Relaxed point defects in Cd5Tl2Te8 (I-4m2)

Each is one defect in a periodic cell, named by the atoms that it adds and removes. Nearby atoms may have rearranged, and its site needn't be the most stable one. Unless it was free, the lattice is the bulk crystal's, which may come from another functional.

One interstitial Cu atom (Cd20CuTe32Tl8), relaxed in r2SCAN+rVV10 with the lattice free:
61
Lattice="9.0884 9.0884 0 9.0884 -9.0884 0 -27.2651 0 -12.9528" pbc="T T T"
Cd -13.632 -4.544 -12.937
Cu -9.087 0 -12.937
Cd -13.632 4.544 -12.937
Tl -22.655 0 -12.742
Tl -13.696 0 -12.742
Te -20.113 0 -11.42
Te -16.238 0 -11.42
Te -11.137 0 -11.371
Te -7.038 0 -11.371
Te -11.358 -4.564 -11.284
Te -15.906 -4.523 -11.284
Te -15.906 4.524 -11.284
Te -11.358 4.565 -11.284
Cd -11.481 -6.948 -9.685
Cd -11.447 -2.228 -9.666
Cd -6.728 -2.228 -9.666
Cd -15.782 -2.139 -9.685
Cd -15.782 2.14 -9.685
Cd -11.447 2.228 -9.666
Cd -6.728 2.228 -9.666
Cd -11.481 6.949 -9.685
Te -9.087 -6.8 -8.116
Te -9.087 -2.287 -8.079
Te -9.087 2.288 -8.079
Te -9.087 6.801 -8.116
Te -13.632 -2.571 -7.96
Te -4.543 -2.571 -7.96
Te -13.632 2.571 -7.96
Te -4.543 2.571 -7.96
Tl -13.604 0 -6.709
Tl -4.571 0 -6.709
Cd 0.001 0 -6.485
Cd -9.087 0 -6.436
Tl 0.001 -4.516 -6.212
Tl 0.001 4.517 -6.212
Te -2.57 -4.544 -4.961
Te 2.572 -4.544 -4.961
Te -2.57 4.545 -4.961
Te 2.572 4.545 -4.961
Te -6.8 0 -4.804
Te -2.286 0 -4.842
Te 2.288 0 -4.842
Te 6.802 0 -4.804
Cd -2.227 -2.359 -3.255
Cd 2.229 -2.359 -3.255
Cd -2.227 2.36 -3.255
Cd 2.229 2.36 -3.255
Cd 2.141 -6.694 -3.235
Cd 6.95 -2.394 -3.235
Cd 6.95 2.394 -3.235
Cd 2.141 6.695 -3.235
Te 4.525 -6.818 -1.636
Te 4.566 -2.27 -1.636
Te 4.566 2.27 -1.636
Te 4.525 6.819 -1.636
Te 0.001 -2.049 -1.549
Te 9.089 -1.937 -1.5
Te 9.089 1.938 -1.5
Te 0.001 2.05 -1.549
Tl 9.089 -4.479 -0.179
Tl 9.089 4.48 -0.179
